Relaxed point defects in ZrSnO3 (R-3)

Each is one defect in a periodic cell, named by the atoms that it adds and removes. Nearby atoms may have rearranged, and its site needn't be the most stable one. Unless it was free, the lattice is the bulk crystal's, which may come from another functional.

One interstitial Cd atom (CdO36Sn12Zr12, charge +2), loosely relaxed in r2SCAN+rVV10:
61
Lattice="-2.7123 -7.8298 6.7609 -8.137 1.566 6.7609 -8.137 -1.566 -6.7609" pbc="T T T"
O -9.966 -1.532 -4.311
Zr -8.17 -1.562 -3.247
Zr -8.166 -4.692 -2.804
O -6.307 -1.543 -2.312
O -11.864 -1.513 -2.159
O -9.154 -6.266 -2.015
O -9.052 -3.074 -1.999
Sn -5.214 -3.018 -1.163
Sn -11.048 -3.159 -1.056
Sn -8.092 -1.514 1.047
Sn -11.032 -6.395 1.162
Sn -13.677 -1.603 1.216
Sn -2.722 -1.481 1.295
O -7.287 -6.332 2.096
O -9.986 -4.74 2.122
O -7.194 -3.187 2.117
O -10.004 -1.595 2.1
O -4.41 -4.656 2.222
O -12.676 -0.018 2.156
O -7.183 0.053 2.236
O -10.01 -7.969 2.273
O -12.759 -3.206 2.269
O -4.562 -1.535 2.279
O -12.829 -6.268 2.365
O -15.537 -1.688 2.449
O -15.464 -4.582 2.486
O -1.703 -3.134 2.486
Zr -8.142 -4.763 3.123
Zr -10.89 -3.172 3.159
Zr -5.43 -3.186 3.249
Zr -10.875 -0.022 3.184
Zr -8.163 -7.86 3.264
Zr -5.445 -0.003 3.401
Zr -13.586 -7.819 3.549
Zr -13.594 -4.697 3.503
Zr -2.729 -4.713 3.473
O -6.366 -7.925 4.327
O -8.961 -6.267 4.337
O -6.394 -4.704 4.299
O -9.085 -3.229 4.258
O -11.635 -1.588 4.342
O -9.09 -0.007 4.324
O -3.634 -6.313 4.436
O -11.74 -4.629 4.421
O -6.334 -1.636 4.402
O -3.714 -3.179 4.478
O -11.76 -7.817 4.559
O -14.475 -6.248 4.604
O -14.431 -3.15 4.706
Sn -8.22 -1.64 5.111
Sn -5.536 -6.307 5.471
Sn -10.731 -6.169 5.546
Sn -16.34 -6.426 5.717
Cd -8.229 -1.627 7.702
Sn -13.493 -4.688 7.824
Sn -8.08 -4.753 8.044
O -12.613 -6.321 8.906
O -7.204 -6.313 9.129
O -9.938 -4.656 9.09
Zr -10.865 -6.246 10.045
O -9.147 -6.359 11.259

One interstitial Cd atom (CdO36Sn12Zr12, charge -2), loosely relaxed in r2SCAN+rVV10:
61
Lattice="-2.7123 -7.8298 6.7609 -8.137 1.566 6.7609 -8.137 -1.566 -6.7609" pbc="T T T"
O -9.905 -1.481 -4.21
Zr -8.092 -1.554 -3.147
O -6.197 -1.45 -2.255
O -11.831 -1.528 -2.125
O -8.713 -3.094 -2.02
Sn -5.326 -3.059 -1.163
Sn -11.25 -3.241 -0.873
Cd -13.726 -1.251 1.024
Sn -8.133 -1.487 1.154
Sn -10.939 -6.282 1.275
Sn -2.553 -1.415 1.284
O -7.247 -6.17 2.233
O -4.375 -4.698 2.205
O -7.206 -3.122 2.199
O -9.983 -1.533 2.233
O -4.512 -1.483 2.17
O -12.545 0.262 2.193
O -9.895 -4.678 2.272
O -12.603 -3.385 2.304
O -7.195 0.05 2.348
O -9.948 -7.813 2.377
O -15.345 -4.658 2.45
O -1.776 -3.092 2.431
O -15.626 -1.486 2.364
O -12.706 -6.299 2.473
Zr -5.343 -3.123 3.146
Zr -8.107 -7.738 3.312
Zr -10.891 -3.131 3.257
Zr -10.861 0.044 3.328
Zr -8.109 -4.611 3.398
Zr -5.385 0.021 3.394
Zr -13.546 -4.684 3.521
Zr -2.643 -4.692 3.459
Zr -16.248 -3.021 3.536
Zr -13.525 -7.824 3.66
O -6.309 -7.797 4.442
O -6.278 -4.609 4.36
O -3.684 -3.19 4.437
O -6.033 -1.63 4.386
O -11.702 -1.536 4.401
O -3.564 -6.254 4.549
O -8.904 -6.183 4.516
O -9.115 -3.179 4.456
O -17.192 -4.648 4.603
O -11.716 -4.598 4.574
O -14.4 -3.1 4.571
O -9.124 0.043 4.557
O -11.725 -7.776 4.695
O -14.43 -6.249 4.699
Sn -5.457 -6.182 5.565
Sn -16.319 -6.28 5.693
Sn -10.724 -6.129 5.67
Sn -8.937 -1.681 5.963
Sn -6.037 -2.067 6.499
Sn -13.507 -4.718 7.93
Sn -8.074 -4.678 8.072
O -12.549 -6.29 9.037
O -7.114 -6.255 9.172
O -9.948 -4.712 9.153
Zr -10.842 -6.295 10.262
O -9.043 -6.304 11.294

One interstitial Cd atom (CdO36Sn12Zr12, charge -4), loosely relaxed in r2SCAN+rVV10:
61
Lattice="-2.7123 -7.8298 6.7609 -8.137 1.566 6.7609 -8.137 -1.566 -6.7609" pbc="T T T"
O -10.026 -1.551 -4.627
Zr -8.193 -1.602 -3.607
O -6.398 -1.597 -2.47
O -11.864 -1.343 -2.4
O -8.913 -3.054 -2.305
O -9.259 -5.879 -2.169
Sn -5.576 -3.138 -1.275
Sn -10.3 -3.738 -0.833
Sn -11.766 -1.17 -0.203
Cd -14.282 -2.441 0.147
Sn -10.871 -6.214 1.144
Sn -2.865 -1.656 1.061
Sn -8.169 -1.593 1.311
O -15.835 -1.606 2.023
O -12.822 -6.232 2.123
O -9.916 -7.847 2.166
O -12.531 -3.434 2.191
O -12.441 0.342 2.241
O -15.503 -4.726 2.285
O -2.008 -3.179 2.321
O -4.663 -1.639 2.25
O -7.286 -6.173 2.395
O -9.926 -4.713 2.38
O -4.572 -4.697 2.409
O -9.982 -1.568 2.424
O -7.35 0.057 2.4
O -7.291 -3.174 2.47
Zr -13.634 -7.823 3.159
Zr -8.162 -7.838 3.306
Zr -13.642 -4.694 3.291
Zr -16.397 -3.111 3.274
Zr -5.466 -0.042 3.333
Zr -10.962 -3.172 3.37
Zr -2.777 -4.706 3.54
Zr -5.459 -3.12 3.541
Zr -10.904 0.028 3.467
Zr -8.206 -4.693 3.601
O -11.828 -7.841 4.242
O -14.543 -3.109 4.301
O -14.393 -6.308 4.397
O -11.865 -1.585 4.429
O -9.088 -6.329 4.549
O -11.894 -4.702 4.503
O -6.124 -1.524 4.489
O -6.466 -7.879 4.604
O -9.218 -3.241 4.618
O -3.627 -6.276 4.699
O -6.405 -4.672 4.655
O -3.698 -3.191 4.669
O -9.181 0.07 4.727
Sn -11.038 -6.374 5.536
Sn -5.529 -6.314 5.739
Sn -15.932 -6.566 5.873
Sn -8.861 -1.684 6.092
Sn -8.36 -4.698 7.944
Sn -13.573 -4.736 8.09
O -7.329 -6.311 8.87
O -12.603 -6.253 9.247
O -10.047 -4.725 9.246
Zr -10.866 -6.303 10.45
O -9.019 -6.343 11.334

One interstitial Cd atom (CdO36Sn12Zr12, charge -3, atomic moments summing to 0.6 μB), loosely relaxed in r2SCAN+rVV10:
61
Lattice="-2.7123 -7.8298 6.7609 -8.137 1.566 6.7609 -8.137 -1.566 -6.7609" pbc="T T T"
O -9.889 -1.479 -4.29
Zr -8.107 -1.544 -3.189
O -6.233 -1.46 -2.254
O -8.806 -3.096 -2.079
O -11.789 -1.557 -2.145
Sn -5.358 -3.059 -1.149
Sn -11.119 -3.232 -0.942
Cd -13.674 -1.23 1.014
Sn -8.144 -1.5 1.202
Sn -2.589 -1.414 1.202
Sn -10.919 -6.238 1.259
O -7.263 -6.167 2.247
O -4.4 -4.68 2.195
O -7.218 -3.121 2.249
O -4.557 -1.499 2.163
O -12.54 0.281 2.201
O -9.894 -4.652 2.295
O -12.563 -3.391 2.33
O -9.956 -1.524 2.321
O -9.955 -7.808 2.354
O -12.686 -6.292 2.449
O -15.342 -4.668 2.426
O -1.754 -3.066 2.382
O -15.587 -1.486 2.365
O -7.214 0.034 2.369
Zr -5.346 -3.115 3.186
Zr -8.112 -7.755 3.308
Zr -10.875 -3.116 3.342
Zr -2.631 -4.681 3.391
Zr -8.116 -4.622 3.435
Zr -5.393 0.02 3.398
Zr -10.836 0.072 3.405
Zr -13.545 -4.694 3.499
Zr -16.238 -3.027 3.498
Zr -13.542 -7.832 3.593
O -6.276 -4.618 4.395
O -3.632 -3.16 4.401
O -6.006 -1.632 4.438
O -11.746 -1.524 4.425
O -6.358 -7.762 4.473
O -8.938 -6.203 4.515
O -3.544 -6.183 4.514
O -9.125 -3.25 4.533
O -9.213 0.298 4.546
O -17.191 -4.635 4.566
O -11.739 -4.613 4.601
O -14.416 -3.107 4.559
O -11.729 -7.794 4.671
O -14.424 -6.263 4.671
Sn -16.317 -6.269 5.649
Sn -5.418 -6.191 5.586
Sn -10.743 -6.164 5.676
Sn -8.882 -2.131 6.366
Sn -5.939 -2.066 6.536
Sn -13.535 -4.707 7.915
Sn -8.132 -4.638 7.936
O -12.583 -6.259 9.002
O -9.952 -4.676 9.083
O -7.091 -6.327 9.181
Zr -10.858 -6.261 10.235
O -9.035 -6.274 11.262

One interstitial Cd atom (CdO36Sn12Zr12, charge -1, atomic moments summing to 0.6 μB), loosely relaxed in r2SCAN+rVV10:
61
Lattice="-2.7123 -7.8298 6.7609 -8.137 1.566 6.7609 -8.137 -1.566 -6.7609" pbc="T T T"
O -9.916 -1.454 -4.341
Zr -8.119 -1.529 -3.248
O -6.272 -1.479 -2.265
O -11.738 -1.538 -2.184
O -8.978 -3.099 -2.133
Sn -5.35 -3.053 -1.159
Sn -10.875 -3.183 -1.098
Cd -13.667 -1.242 1.024
Sn -8.119 -1.501 1.203
Sn -2.609 -1.456 1.25
Sn -10.922 -6.237 1.258
O -4.407 -4.701 2.241
O -4.525 -1.499 2.209
O -12.559 0.28 2.211
O -7.267 -6.162 2.294
O -9.881 -4.662 2.303
O -12.601 -3.384 2.315
O -7.204 -3.107 2.287
O -15.64 -1.497 2.345
O -9.982 -1.529 2.264
O -9.957 -7.808 2.373
O -12.709 -6.251 2.439
O -15.346 -4.646 2.419
O -1.785 -3.151 2.35
O -7.185 0.012 2.396
Zr -5.342 -3.131 3.219
Zr -10.893 -3.127 3.278
Zr -10.88 0.05 3.333
Zr -8.123 -7.739 3.36
Zr -2.655 -4.717 3.445
Zr -8.115 -4.611 3.464
Zr -16.27 -3.056 3.451
Zr -5.372 0.01 3.452
Zr -13.533 -7.788 3.555
Zr -13.55 -4.662 3.556
O -6.278 -4.612 4.425
O -3.614 -3.166 4.44
O -11.711 -1.531 4.423
O -6.332 -7.816 4.483
O -9.131 -3.153 4.516
O -5.98 -1.633 4.498
O -11.753 -7.803 4.64
O -3.556 -6.263 4.553
O -8.934 -6.191 4.551
O -17.194 -4.637 4.58
O -11.736 -4.596 4.597
O -14.469 -3.075 4.557
O -9.126 0.049 4.561
O -14.437 -6.254 4.659
Sn -5.439 -6.209 5.598
Sn -16.311 -6.26 5.687
Sn -10.773 -6.174 5.675
Sn -8.81 -1.598 5.903
Sn -5.907 -2.125 6.613
Sn -13.546 -4.716 7.96
Sn -8.088 -4.698 8.052
O -12.56 -6.285 9.058
O -9.946 -4.732 9.142
O -7.158 -6.269 9.155
Zr -10.835 -6.295 10.255
O -9.042 -6.31 11.315

One interstitial Cd atom (CdO36Sn12Zr12, charge +1, atomic moments summing to 0.6 μB), loosely relaxed in r2SCAN+rVV10:
61
Lattice="-2.7123 -7.8298 6.7609 -8.137 1.566 6.7609 -8.137 -1.566 -6.7609" pbc="T T T"
O -9.921 -1.529 -4.461
Zr -8.12 -1.581 -3.375
O -8.983 -3.142 -2.28
O -6.323 -1.535 -2.311
O -11.753 -1.496 -2.242
Sn -5.408 -3.123 -1.227
Sn -10.811 -3.093 -1.137
Sn -10.857 -6.301 1.142
Sn -13.586 -1.567 1.147
Sn -8.056 -1.53 1.155
Sn -2.723 -1.55 1.225
O -9.914 -7.897 2.246
O -9.88 -4.694 2.217
O -12.642 -3.185 2.225
O -9.944 -1.537 2.216
O -12.682 -6.251 2.286
O -7.243 -6.266 2.255
O -15.333 -4.678 2.303
O -4.438 -4.643 2.318
O -7.188 -3.161 2.282
O -1.808 -3.216 2.309
O -15.435 -1.578 2.253
O -4.558 -1.541 2.317
O -12.608 0 2.265
O -7.172 0.066 2.298
Zr -10.818 -3.135 3.191
Zr -8.119 -7.852 3.313
Zr -13.544 -7.812 3.381
Zr -13.538 -4.693 3.406
Zr -8.111 -4.704 3.372
Zr -16.264 -3.137 3.361
Zr -5.418 -3.122 3.387
Zr -10.83 -0.01 3.381
Zr -5.409 0.024 3.448
Zr -2.708 -4.691 3.568
O -8.968 -6.284 4.444
O -9.089 -3.183 4.442
O -11.744 -7.865 4.467
O -6.352 -7.892 4.458
O -14.368 -6.251 4.515
O -3.581 -6.291 4.54
O -6.339 -4.666 4.475
O -17.161 -4.645 4.541
O -11.719 -4.607 4.455
O -14.469 -3.151 4.463
O -3.648 -3.133 4.543
O -11.641 -1.621 4.46
O -6.283 -1.561 4.505
O -9.044 0.034 4.472
Sn -10.805 -6.277 5.534
Sn -16.218 -6.264 5.619
Sn -5.468 -6.297 5.603
Sn -8.14 -1.57 5.55
Cd -10.826 -3.133 6.758
Sn -13.522 -4.69 7.97
Sn -8.117 -4.705 7.989
O -12.619 -6.297 9.045
O -7.203 -6.292 9.074
O -10.022 -4.639 9.061
Zr -10.833 -6.252 10.136
O -9.057 -6.262 11.257

One interstitial Cd atom (CdO84Sn28Zr28), relaxed in r2SCAN+rVV10:
141
Lattice="10.8493 9.3958 0 -2.7123 14.0937 0 2.7123 7.8298 13.5218" pbc="T T T"
Sn 2.713 7.775 1.113
Sn -0.044 12.552 1.121
Sn 5.475 12.555 1.121
Sn 0.002 3.125 1.156
Sn 8.162 7.814 1.155
Sn 2.722 17.24 1.157
Sn 8.121 17.213 1.157
O 3.644 6.202 2.246
O 0.849 7.814 2.212
O 6.299 7.817 2.238
O 3.669 9.411 2.155
O 0.897 10.905 2.158
O 6.372 10.917 2.212
O 3.578 12.559 2.16
O 0.925 14.145 2.216
O 3.647 15.629 2.244
O 9.051 18.823 2.245
O 0.938 4.723 2.253
O 9.077 9.424 2.259
O 9.003 12.539 2.258
O 6.37 14.142 2.255
O -1.796 15.611 2.255
O 9.055 15.613 2.259
O 0.865 17.232 2.257
O 6.283 17.234 2.275
O 3.657 18.825 2.269
O 6.348 20.302 2.271
O 8.982 21.927 2.257
Zr 2.715 10.958 3.166
Zr 0.007 6.257 3.328
Zr 5.429 6.26 3.34
Zr 0.004 9.386 3.32
Zr 5.433 9.395 3.314
Zr 8.14 10.963 3.33
Zr 2.711 14.092 3.322
Zr -0.001 15.654 3.329
Zr 8.138 20.353 3.349
Zr 2.715 4.691 3.38
Zr 8.143 14.092 3.388
Zr 5.428 15.659 3.351
Zr 5.428 18.788 3.402
Zr 8.138 23.487 3.388
O 1.82 9.434 4.337
O 4.482 10.941 4.336
O 1.845 12.494 4.34
O 1.786 6.234 4.439
O 4.563 7.843 4.426
O 7.201 9.44 4.436
O 7.273 12.514 4.443
O -0.911 14.129 4.446
O 4.49 14.116 4.435
O 1.786 15.604 4.438
O 10.007 17.226 4.437
O 9.943 20.309 4.433
O 9.915 10.923 4.464
O 9.936 14.138 4.466
O 7.207 15.621 4.47
O -0.854 17.211 4.461
O 4.563 17.21 4.475
O 1.795 18.834 4.463
O 7.225 18.832 4.478
O 4.49 20.325 4.47
O 7.28 21.912 4.468
Sn 2.72 7.859 5.518
Sn 0.029 12.504 5.523
Sn 5.395 12.505 5.52
Sn 10.853 12.524 5.563
Sn 2.701 17.206 5.559
Sn 8.166 17.223 5.564
Sn 5.413 21.939 5.561
Cd 2.716 10.962 6.759
Sn 5.401 9.418 8.002
Sn 2.706 14.06 8.005
Sn 8.111 14.093 7.961
Sn 0.014 18.81 7.966
Sn 5.42 18.792 7.961
Sn 10.882 18.812 8.001
Sn 8.15 23.474 7.965
O 9.051 12.486 9.049
O 6.334 11.008 9.094
O 0.862 14.08 9.097
O 6.268 14.09 9.086
O 11.713 14.107 9.05
O 3.639 15.686 9.086
O 9.069 15.696 9.052
O 0.919 17.182 9.061
O 6.339 17.178 9.056
O 11.788 17.201 9.087
O 3.567 18.804 9.064
O 9.003 18.803 9.078
O 0.929 20.411 9.087
O 6.359 20.393 9.06
O 3.625 21.887 9.081
O 9.073 21.878 9.086
O 6.284 23.5 9.059
O 9.073 25.087 9.055
O 3.584 9.428 9.183
O 0.946 10.981 9.184
O 3.608 12.487 9.186
Zr 2.71 17.23 10.145
Zr 8.133 17.224 10.134
Zr 5.426 21.924 10.138
Zr 8.136 26.624 10.125
Zr 2.717 7.83 10.201
Zr 5.424 12.535 10.206
Zr 5.42 15.663 10.195
Zr 10.849 15.66 10.172
Zr 2.716 20.361 10.197
Zr 8.136 20.354 10.191
Zr 10.843 21.922 10.206
Zr 5.426 25.059 10.179
Zr 10.845 25.058 10.184
Zr 2.712 10.964 10.355
O 7.225 12.496 11.282
O 4.577 14.107 11.313
O 9.994 14.085 11.25
O 1.781 15.719 11.279
O 7.221 15.704 11.264
O 12.629 15.689 11.28
O 4.488 17.198 11.27
O 9.906 17.176 11.267
O 1.849 18.783 11.269
O 7.274 18.777 11.264
O 4.511 20.403 11.271
O 9.904 20.401 11.309
O 1.789 21.871 11.31
O 7.2 21.891 11.266
O 4.582 23.484 11.271
O 9.978 23.5 11.285
O 7.217 25.108 11.255
O 9.907 26.587 11.257
O 1.848 9.363 11.361
O 4.53 11.015 11.365
O 1.757 12.51 11.367
Sn 2.712 14.146 12.41
Sn 8.156 14.107 12.368
Sn 5.427 18.794 12.367
Sn 10.802 18.764 12.401
Sn 2.757 23.465 12.407
Sn 8.118 23.5 12.368
Sn 10.843 28.174 12.368
